Relaxed structures: I4/mmm TiGa3(101) on Fm-3m Rb2S(111)

6 cells of TiGa3(101) on 4 of Rb2S(111), with [10-1] along [1-21]; the film is strained by −0.3% and −3.0% in the plane and +1.5% along its normal. The learned potential PET-MAD placed the film on the substrate, for up to three pairs of terminations. DFT then relaxed up to 6 Å on each side of the interface, with the rest of the substrate held and the rest of the film rigid, and the same atoms of each slab alone.

The interface (72 Ga, 40 Rb, 20 S and 24 Ti atoms), relaxed in r2SCAN+rVV10:
156
Lattice="0 9.4512 0 -10.9133 0 0 0 0 50.4" pbc="T T F"
Rb -8.185 1.582 7.545
Rb -2.728 1.582 7.545
Rb -5.457 6.307 7.545
Rb 0 6.307 7.545
S -10.912 3.163 8.71
S -5.455 3.163 8.71
S -8.183 7.889 8.71
S -2.727 7.889 8.71
Rb -10.912 0.004 9.868
Rb -5.455 0.004 9.868
Rb -8.183 4.73 9.868
Rb -2.727 4.73 9.868
Rb -5.457 3.15 12.091
Rb 0 3.15 12.091
Rb -8.185 7.876 12.091
Rb -2.728 7.876 12.091
S -5.457 0 13.205
S 0 0 13.205
S -8.185 4.726 13.205
S -2.728 4.726 13.205
Rb -8.185 1.575 14.319
Rb -2.728 1.575 14.319
Rb -5.457 6.301 14.319
Rb 0 6.301 14.319
Rb -5.457 0 16.546
Rb 0 0 16.546
Rb -8.185 4.726 16.546
Rb -2.728 4.726 16.546
S -8.185 1.575 17.66
S -2.728 1.575 17.66
S -5.457 6.301 17.66
S 0 6.301 17.66
Rb -5.457 3.15 18.774
Rb 0 3.15 18.774
Rb -8.185 7.876 18.774
Rb -2.728 7.876 18.774
Rb -8.185 1.575 21.002
Rb -2.728 1.575 21.002
Rb -5.457 6.301 21.002
Rb 0 6.301 21.002
S -5.457 3.15 22.115
S 0 3.15 22.115
S -8.185 7.876 22.115
S -2.728 7.876 22.115
Rb -2.723 4.719 22.992
Rb -5.462 9.446 22.997
Rb -10.897 0.013 23.256
Rb -8.199 4.742 23.259
Rb -5.476 3.184 25.411
Rb -2.708 7.911 25.406
Rb -0.005 3.132 25.664
Rb -8.18 7.871 25.667
S -2.73 4.694 26.099
S -5.453 9.427 26.107
S -10.836 0.054 26.983
S -8.262 4.799 26.962
Rb -3.009 1.65 27.466
Rb -5.159 6.384 27.461
Rb -7.803 1.488 27.685
Rb -0.394 6.202 27.674
Ga -0.047 0.164 29.302
Ga -8.092 4.981 29.263
Ga -5.108 3.695 29.852
Ga -3.126 8.426 29.857
Ga -1.294 3.633 29.99
Ga -6.936 8.338 29.985
Ga -10.062 2.408 30.519
Ga -9.144 7.172 30.487
Ga -3.228 2.228 30.725
Ga -4.995 6.952 30.732
Ga -6.994 2.327 30.815
Ga -1.232 7.055 30.806
Ti -8.634 0.369 31.503
Ti -5.055 0.388 31.478
Ti -1.408 0.413 31.505
Ti -10.509 5.101 31.509
Ti -6.824 5.142 31.502
Ti -3.171 5.114 31.477
Ga -1.364 3.106 32.495
Ga -8.673 3.246 32.487
Ga -5.01 3.159 32.455
Ga -6.864 7.833 32.493
Ga -3.213 7.884 32.459
Ga -10.472 7.964 32.507
Ga -10.453 1.208 33.23
Ga -8.688 5.936 33.228
Ga -6.85 1.146 33.301
Ga -3.224 1.13 33.295
Ga -5.004 5.851 33.295
Ga -1.379 5.872 33.303
Ga -10.475 3.935 34.201
Ga -6.84 3.921 34.185
Ga -3.198 3.915 34.169
Ga -5.031 8.641 34.167
Ga -1.39 8.649 34.189
Ga -8.664 8.662 34.202
Ti -5.03 1.927 35.035
Ti -1.375 1.913 35.024
Ti -6.852 6.638 35.023
Ti -3.198 6.652 35.035
Ti -8.662 1.914 35.052
Ti -10.479 6.639 35.053
Ga -8.661 4.666 35.923
Ga -5.023 4.666 35.923
Ga -1.386 4.666 35.923
Ga -10.48 9.392 35.923
Ga -6.842 9.392 35.923
Ga -3.204 9.392 35.923
Ga -10.48 2.671 36.801
Ga -6.842 2.671 36.801
Ga -3.204 2.671 36.801
Ga -8.661 7.396 36.801
Ga -5.023 7.396 36.801
Ga -1.386 7.396 36.801
Ga -8.661 0.676 37.679
Ga -5.023 0.676 37.679
Ga -1.385 0.676 37.679
Ga -10.48 5.402 37.679
Ga -6.842 5.402 37.679
Ga -3.204 5.402 37.679
Ti -8.661 3.426 38.52
Ti -5.024 3.426 38.52
Ti -1.386 3.426 38.52
Ti -10.48 8.151 38.52
Ti -6.843 8.151 38.52
Ti -3.205 8.151 38.52
Ga -10.479 1.429 39.433
Ga -6.841 1.429 39.433
Ga -3.203 1.429 39.433
Ga -8.66 6.155 39.433
Ga -5.022 6.155 39.433
Ga -1.384 6.155 39.433
Ga -10.477 4.092 40.297
Ga -6.839 4.092 40.297
Ga -3.201 4.092 40.297
Ga -8.658 8.818 40.297
Ga -5.02 8.818 40.297
Ga -1.382 8.818 40.297
Ga -8.662 2.13 41.252
Ga -5.024 2.13 41.252
Ga -1.386 2.13 41.252
Ga -10.48 6.855 41.252
Ga -6.843 6.855 41.252
Ga -3.205 6.855 41.252
Ti -10.481 0.208 42.004
Ti -6.843 0.208 42.004
Ti -3.205 0.208 42.004
Ti -8.662 4.933 42.004
Ti -5.024 4.933 42.004
Ti -1.387 4.933 42.004
Ga -10.479 3.053 42.882
Ga -6.842 3.053 42.882
Ga -3.204 3.053 42.882
Ga -8.661 7.779 42.882
Ga -5.023 7.779 42.882
Ga -1.385 7.779 42.882

The strained slab of I4/mmm TiGa3(101) alone (72 Ga and 24 Ti atoms), relaxed in r2SCAN+rVV10:
96
Lattice="0 9.4512 0 -10.9133 0 0 0 0 25.92" pbc="T T F"
Ga -8.658 3.812 6.483
Ga -5.02 3.801 6.485
Ga -1.383 3.8 6.485
Ga -10.477 8.526 6.485
Ga -6.84 8.524 6.486
Ga -3.201 8.539 6.482
Ga -10.473 2.202 7.161
Ga -6.843 2.202 7.16
Ga -3.202 2.197 7.16
Ga -8.659 6.923 7.16
Ga -5.016 6.927 7.16
Ga -1.387 6.928 7.161
Ti -8.658 0.405 8.059
Ti -5.023 0.408 8.059
Ti -1.38 0.408 8.059
Ti -10.48 5.133 8.058
Ti -6.837 5.134 8.058
Ti -3.201 5.131 8.06
Ga -8.658 3.148 9.003
Ga -5.02 3.146 9.005
Ga -1.383 3.146 9.005
Ga -10.477 7.872 9.005
Ga -6.839 7.871 9.005
Ga -3.201 7.874 9.003
Ga -10.476 1.148 9.832
Ga -6.84 1.149 9.832
Ga -3.202 1.148 9.832
Ga -8.658 5.873 9.832
Ga -5.02 5.874 9.832
Ga -1.383 5.874 9.832
Ga -10.477 3.919 10.707
Ga -6.839 3.919 10.707
Ga -3.201 3.919 10.708
Ga -8.658 8.644 10.708
Ga -5.02 8.645 10.707
Ga -1.383 8.645 10.707
Ti -8.658 1.923 11.574
Ti -5.02 1.922 11.573
Ti -1.382 1.922 11.573
Ti -10.477 6.648 11.573
Ti -6.839 6.648 11.573
Ti -3.201 6.648 11.573
Ga -8.658 4.671 12.456
Ga -5.02 4.671 12.456
Ga -1.382 4.671 12.456
Ga -10.477 9.397 12.456
Ga -6.839 9.397 12.456
Ga -3.201 9.397 12.456
Ga -10.477 2.676 13.334
Ga -6.839 2.676 13.334
Ga -3.201 2.676 13.334
Ga -8.658 7.402 13.334
Ga -5.02 7.402 13.334
Ga -1.382 7.402 13.334
Ga -8.658 0.681 14.212
Ga -5.02 0.681 14.212
Ga -1.382 0.681 14.212
Ga -10.476 5.407 14.212
Ga -6.839 5.407 14.212
Ga -3.201 5.407 14.212
Ti -8.658 3.431 15.053
Ti -5.02 3.431 15.053
Ti -1.382 3.431 15.053
Ti -10.477 8.156 15.053
Ti -6.839 8.156 15.053
Ti -3.201 8.156 15.053
Ga -10.475 1.434 15.966
Ga -6.838 1.434 15.966
Ga -3.2 1.434 15.966
Ga -8.656 6.16 15.966
Ga -5.019 6.16 15.966
Ga -1.381 6.16 15.966
Ga -10.473 4.098 16.83
Ga -6.836 4.098 16.83
Ga -3.198 4.098 16.83
Ga -8.655 8.823 16.83
Ga -5.017 8.823 16.83
Ga -1.379 8.823 16.83
Ga -8.658 2.135 17.785
Ga -5.02 2.135 17.785
Ga -1.383 2.135 17.785
Ga -10.477 6.861 17.785
Ga -6.839 6.861 17.785
Ga -3.201 6.861 17.785
Ti -10.478 0.213 18.537
Ti -6.84 0.213 18.537
Ti -3.202 0.213 18.537
Ti -8.659 4.938 18.537
Ti -5.021 4.938 18.537
Ti -1.383 4.938 18.537
Ga -10.476 3.058 19.415
Ga -6.838 3.058 19.415
Ga -3.2 3.058 19.415
Ga -8.657 7.784 19.415
Ga -5.019 7.784 19.415
Ga -1.382 7.784 19.415

The interface (72 Ga, 40 Rb, 20 S and 24 Ti atoms), relaxed in r2SCAN+rVV10:
156
Lattice="0 9.4512 0 -10.9133 0 0 0 0 50.4" pbc="T T F"
Rb -8.185 1.582 7.407
Rb -2.728 1.582 7.407
Rb -5.457 6.307 7.407
Rb 0 6.307 7.407
S -10.912 3.163 8.572
S -5.455 3.163 8.572
S -8.183 7.889 8.572
S -2.727 7.889 8.572
Rb -10.912 0.004 9.731
Rb -5.455 0.004 9.731
Rb -8.183 4.73 9.731
Rb -2.727 4.73 9.731
Rb -5.457 3.15 11.953
Rb 0 3.15 11.953
Rb -8.185 7.876 11.953
Rb -2.728 7.876 11.953
S -5.457 0 13.067
S 0 0 13.067
S -8.185 4.726 13.067
S -2.728 4.726 13.067
Rb -8.185 1.575 14.181
Rb -2.728 1.575 14.181
Rb -5.457 6.301 14.181
Rb 0 6.301 14.181
Rb -5.457 0 16.409
Rb 0 0 16.409
Rb -8.185 4.726 16.409
Rb -2.728 4.726 16.409
S -8.185 1.575 17.522
S -2.728 1.575 17.522
S -5.457 6.301 17.522
S 0 6.301 17.522
Rb -5.457 3.15 18.636
Rb 0 3.15 18.636
Rb -8.185 7.876 18.636
Rb -2.728 7.876 18.636
Rb -8.185 1.575 20.864
Rb -2.728 1.575 20.864
Rb -5.457 6.301 20.864
Rb 0 6.301 20.864
S -5.457 3.15 21.978
S 0 3.15 21.978
S -8.185 7.876 21.978
S -2.728 7.876 21.978
Rb -10.911 0.012 23.023
Rb -5.453 0.013 23.043
Rb -8.182 4.714 22.987
Rb -2.725 4.718 23.013
Rb -2.714 7.927 25.268
Rb -8.169 7.813 25.432
Rb -10.862 3.177 25.492
Rb -5.472 3.176 25.5
S -10.867 0.017 26.229
S -2.706 4.725 26.196
S -5.466 0.013 26.259
Rb -2.708 1.619 27.488
S -8.144 4.806 27.455
Rb -8.169 1.235 27.605
Rb -5.183 6.435 27.562
Rb -0.228 6.46 27.565
Ga -8.087 4.01 29.646
Ga -6.174 8.847 30.039
Ga -4.426 4.017 30.067
Ga -0.778 4.012 30.077
Ga -2.6 8.659 30.092
Ga -9.97 8.838 30.06
Ti -6.29 2.252 30.94
Ti -8.067 7.051 30.889
Ti -9.845 2.246 30.955
Ti -2.607 2.274 31.003
Ti -4.442 6.971 30.995
Ti -0.774 6.966 31.01
Ga -9.812 5.065 31.51
Ga -6.32 5.066 31.487
Ga -8.065 0.341 31.614
Ga -4.395 0.352 31.599
Ga -0.824 0.35 31.618
Ga -2.607 5.062 31.611
Ga -8.063 3.146 32.626
Ga -4.455 3.148 32.625
Ga -0.765 3.145 32.633
Ga -9.868 7.87 32.633
Ga -6.258 7.874 32.624
Ga -2.611 7.849 32.658
Ga -9.882 1.054 33.492
Ga -6.245 1.055 33.487
Ga -2.612 1.062 33.517
Ga -8.06 5.787 33.464
Ga -4.453 5.771 33.481
Ga -0.766 5.769 33.488
Ti -9.876 3.792 34.404
Ti -6.252 3.792 34.405
Ti -2.61 3.781 34.394
Ti -8.063 8.511 34.414
Ti -4.435 8.51 34.407
Ti -0.783 8.509 34.407
Ga -8.063 1.781 35.243
Ga -4.436 1.772 35.262
Ga -0.782 1.771 35.263
Ga -9.876 6.495 35.251
Ga -6.25 6.495 35.251
Ga -2.61 6.485 35.253
Ga -8.065 4.529 36.14
Ga -4.427 4.529 36.14
Ga -0.789 4.529 36.14
Ga -9.883 9.254 36.14
Ga -6.246 9.254 36.14
Ga -2.608 9.254 36.14
Ga -9.883 2.534 37.019
Ga -6.246 2.534 37.019
Ga -2.608 2.534 37.019
Ga -8.065 7.259 37.019
Ga -4.427 7.259 37.019
Ga -0.789 7.259 37.019
Ti -8.065 0.543 37.888
Ti -4.427 0.543 37.888
Ti -0.789 0.543 37.888
Ti -9.883 5.268 37.888
Ti -6.246 5.268 37.888
Ti -2.608 5.268 37.888
Ga -8.066 3.286 38.748
Ga -4.428 3.286 38.748
Ga -0.79 3.286 38.748
Ga -9.885 8.011 38.748
Ga -6.247 8.011 38.748
Ga -2.609 8.011 38.748
Ga -9.882 1.307 39.634
Ga -6.244 1.307 39.634
Ga -2.606 1.307 39.634
Ga -8.063 6.033 39.634
Ga -4.425 6.033 39.634
Ga -0.787 6.033 39.634
Ga -9.884 4.056 40.442
Ga -6.246 4.056 40.442
Ga -2.609 4.056 40.442
Ga -8.065 8.782 40.442
Ga -4.428 8.782 40.442
Ga -0.79 8.782 40.442
Ti -8.066 2.078 41.396
Ti -4.428 2.078 41.396
Ti -0.79 2.078 41.396
Ti -9.884 6.803 41.396
Ti -6.247 6.803 41.396
Ti -2.609 6.803 41.396
Ga -9.886 0.264 42.309
Ga -6.248 0.264 42.309
Ga -2.611 0.264 42.309
Ga -8.067 4.99 42.309
Ga -4.429 4.99 42.309
Ga -0.792 4.99 42.309
Ga -9.884 3.353 42.973
Ga -6.246 3.353 42.973
Ga -2.608 3.353 42.973
Ga -8.065 8.079 42.973
Ga -4.427 8.079 42.973
Ga -0.789 8.079 42.973

The strained slab of I4/mmm TiGa3(101) alone (72 Ga and 24 Ti atoms), relaxed in r2SCAN+rVV10:
96
Lattice="0 9.4512 0 -10.9133 0 0 0 0 25.92" pbc="T T F"
Ga -8.06 4.052 6.494
Ga -4.423 4.052 6.494
Ga -0.785 4.052 6.494
Ga -9.879 8.778 6.494
Ga -6.242 8.778 6.494
Ga -2.604 8.778 6.494
Ti -9.879 2.258 7.365
Ti -6.242 2.258 7.365
Ti -2.604 2.258 7.365
Ti -8.06 6.984 7.365
Ti -4.423 6.984 7.365
Ti -0.785 6.984 7.365
Ga -8.06 0.344 8.053
Ga -4.423 0.344 8.053
Ga -0.785 0.344 8.053
Ga -9.879 5.069 8.053
Ga -6.242 5.069 8.053
Ga -2.604 5.069 8.053
Ga -8.06 3.129 9.063
Ga -4.423 3.129 9.063
Ga -0.785 3.129 9.063
Ga -9.879 7.855 9.063
Ga -6.242 7.855 9.063
Ga -2.604 7.855 9.063
Ga -9.879 1.05 9.934
Ga -6.242 1.05 9.934
Ga -2.604 1.05 9.934
Ga -8.06 5.776 9.934
Ga -4.423 5.776 9.934
Ga -0.785 5.776 9.934
Ti -9.879 3.778 10.85
Ti -6.242 3.779 10.85
Ti -2.604 3.779 10.85
Ti -8.06 8.504 10.85
Ti -4.423 8.504 10.85
Ti -0.785 8.504 10.85
Ga -8.06 1.765 11.701
Ga -4.423 1.765 11.701
Ga -0.785 1.765 11.701
Ga -9.879 6.491 11.701
Ga -6.242 6.491 11.701
Ga -2.604 6.491 11.701
Ga -8.06 4.52 12.586
Ga -4.423 4.52 12.586
Ga -0.785 4.52 12.586
Ga -9.879 9.246 12.586
Ga -6.242 9.246 12.586
Ga -2.604 9.246 12.586
Ga -9.879 2.525 13.464
Ga -6.241 2.525 13.464
Ga -2.604 2.525 13.464
Ga -8.06 7.251 13.464
Ga -4.423 7.251 13.464
Ga -0.785 7.251 13.464
Ti -8.06 0.534 14.334
Ti -4.423 0.534 14.334
Ti -0.785 0.534 14.334
Ti -9.879 5.26 14.334
Ti -6.242 5.26 14.334
Ti -2.604 5.26 14.334
Ga -8.062 3.277 15.194
Ga -4.424 3.277 15.194
Ga -0.786 3.277 15.194
Ga -9.881 8.003 15.194
Ga -6.243 8.003 15.194
Ga -2.605 8.003 15.194
Ga -9.877 1.299 16.079
Ga -6.24 1.299 16.079
Ga -2.602 1.299 16.079
Ga -8.059 6.025 16.079
Ga -4.421 6.025 16.079
Ga -0.783 6.025 16.079
Ga -9.88 4.048 16.887
Ga -6.242 4.048 16.887
Ga -2.604 4.048 16.887
Ga -8.061 8.774 16.887
Ga -4.423 8.774 16.887
Ga -0.785 8.774 16.887
Ti -8.062 2.069 17.841
Ti -4.424 2.069 17.841
Ti -0.786 2.069 17.841
Ti -9.88 6.795 17.841
Ti -6.243 6.795 17.841
Ti -2.605 6.795 17.841
Ga -9.882 0.256 18.755
Ga -6.244 0.256 18.755
Ga -2.606 0.256 18.755
Ga -8.063 4.982 18.755
Ga -4.425 4.982 18.755
Ga -0.787 4.982 18.755
Ga -9.879 3.345 19.419
Ga -6.242 3.345 19.419
Ga -2.604 3.345 19.419
Ga -8.06 8.071 19.419
Ga -4.423 8.071 19.419
Ga -0.785 8.071 19.419
